Relaxed structures: P63mc CdBr2(0001) [4H polytype] on P-3m1 PtS2(0001)

3 cells of CdBr2(0001) on 4 of PtS2(0001), with [01-10] along [11-20]; the film is strained by +2.9% and +2.9% in the plane and −2.2% along its normal. The learned potential PET-MAD placed the film on the substrate, for up to three pairs of terminations. DFT then relaxed up to 6 Å on each side of the interface, with the rest of the substrate held and the rest of the film rigid, and the same atoms of each slab alone.

The interface (24 Br, 12 Cd, 20 Pt and 40 S atoms), relaxed in r2SCAN+rVV10:
96
Lattice="7.1123 0 0 -3.5561 6.1594 0 0 0 61.44" pbc="T T F"
S 1.774 1.02 6.942
S 5.33 1.02 6.942
S -0.004 4.1 6.942
S 3.552 4.1 6.942
Pt 1.774 3.072 8.179
Pt 5.33 3.072 8.179
Pt -0.004 6.152 8.179
Pt 3.552 6.152 8.179
S -0.004 2.048 9.392
S 3.552 2.048 9.392
S -1.782 5.128 9.392
S 1.774 5.128 9.392
S 1.778 1.027 12.025
S 5.334 1.027 12.025
S 0 4.106 12.025
S 3.556 4.106 12.025
Pt 0 0 13.25
Pt 3.556 0 13.25
Pt -1.778 3.08 13.25
Pt 1.778 3.08 13.25
S 0 2.053 14.476
S 3.556 2.053 14.476
S -1.778 5.133 14.476
S 1.778 5.133 14.476
S 1.778 1.027 17.119
S 5.334 1.027 17.119
S 0 4.106 17.119
S 3.556 4.106 17.119
Pt 0 0 18.344
Pt 3.556 0 18.344
Pt -1.778 3.08 18.344
Pt 1.778 3.08 18.344
S 0 2.053 19.569
S 3.556 2.053 19.569
S -1.778 5.133 19.569
S 1.778 5.133 19.569
S 1.778 1.027 22.212
S 5.334 1.027 22.212
S 0 4.106 22.212
S 3.556 4.106 22.212
Pt 0 0 23.437
Pt 3.556 0 23.437
Pt -1.778 3.08 23.437
Pt 1.778 3.08 23.437
S 0 2.053 24.663
S 3.556 2.053 24.663
S -1.778 5.133 24.663
S 1.778 5.133 24.663
S 1.779 1.023 27.296
S 5.335 1.025 27.297
S 0.007 4.102 27.298
S 3.56 4.106 27.296
Pt -1.773 3.078 28.507
Pt 1.784 3.075 28.511
Pt -3.556 6.158 28.51
Pt 0.002 6.153 28.507
S 3.571 2.045 29.732
S 0.006 2.057 29.749
S -1.788 5.139 29.736
S 1.777 5.125 29.747
Br 6.338 0.415 33.035
Br -0.748 4.513 33.045
Br 2.756 2.487 33.074
Cd 1.591 0.417 34.555
Cd 5.161 2.47 34.55
Cd 1.595 4.527 34.582
Br 3.966 0.419 36.051
Br 0.404 2.461 36.069
Br 3.98 4.524 36.051
Br 6.35 0.409 39.166
Br 2.794 2.462 39.166
Br -0.762 4.515 39.166
Cd 3.979 0.41 40.682
Cd 0.423 2.463 40.682
Cd 3.979 4.516 40.682
Br 1.609 0.41 42.203
Br 5.165 2.463 42.203
Br 1.609 4.517 42.203
Br 6.349 0.411 45.333
Br 2.792 2.464 45.333
Br -0.764 4.517 45.333
Cd 1.607 0.409 46.849
Cd 5.163 2.462 46.849
Cd 1.607 4.516 46.849
Br 3.977 0.41 48.369
Br 0.421 2.463 48.369
Br 3.977 4.516 48.369
Br 6.348 0.409 51.485
Br 2.792 2.462 51.485
Br -0.764 4.515 51.485
Cd 3.977 0.41 52.992
Cd 0.421 2.463 52.992
Cd 3.977 4.516 52.992
Br 1.606 0.411 54.498
Br 5.162 2.464 54.498
Br 1.606 4.517 54.498

The strained slab of P63mc CdBr2(0001) [4H polytype] alone (24 Br and 12 Cd atoms), relaxed in r2SCAN+rVV10:
36
Lattice="7.1123 0 0 -3.5561 6.1594 0 0 0 34.56" pbc="T T F"
Br 6.346 0.408 6.56
Br 2.79 2.462 6.56
Br -0.766 4.515 6.56
Cd 1.606 0.409 8.07
Cd 5.163 2.462 8.07
Cd 1.607 4.515 8.07
Br 3.977 0.406 9.576
Br 0.421 2.46 9.576
Br 3.977 4.513 9.576
Br 6.35 0.409 12.669
Br 2.794 2.462 12.669
Br -0.762 4.515 12.669
Cd 3.979 0.41 14.184
Cd 0.423 2.463 14.184
Cd 3.979 4.516 14.184
Br 1.609 0.41 15.706
Br 5.165 2.463 15.706
Br 1.609 4.517 15.706
Br 6.349 0.411 18.836
Br 2.792 2.464 18.836
Br -0.764 4.517 18.836
Cd 1.607 0.409 20.352
Cd 5.163 2.462 20.352
Cd 1.607 4.516 20.352
Br 3.977 0.41 21.872
Br 0.421 2.463 21.872
Br 3.977 4.516 21.872
Br 6.348 0.409 24.988
Br 2.792 2.462 24.988
Br -0.764 4.515 24.988
Cd 3.977 0.41 26.495
Cd 0.421 2.463 26.495
Cd 3.977 4.516 26.495
Br 1.606 0.411 28
Br 5.162 2.464 28
Br 1.606 4.517 28
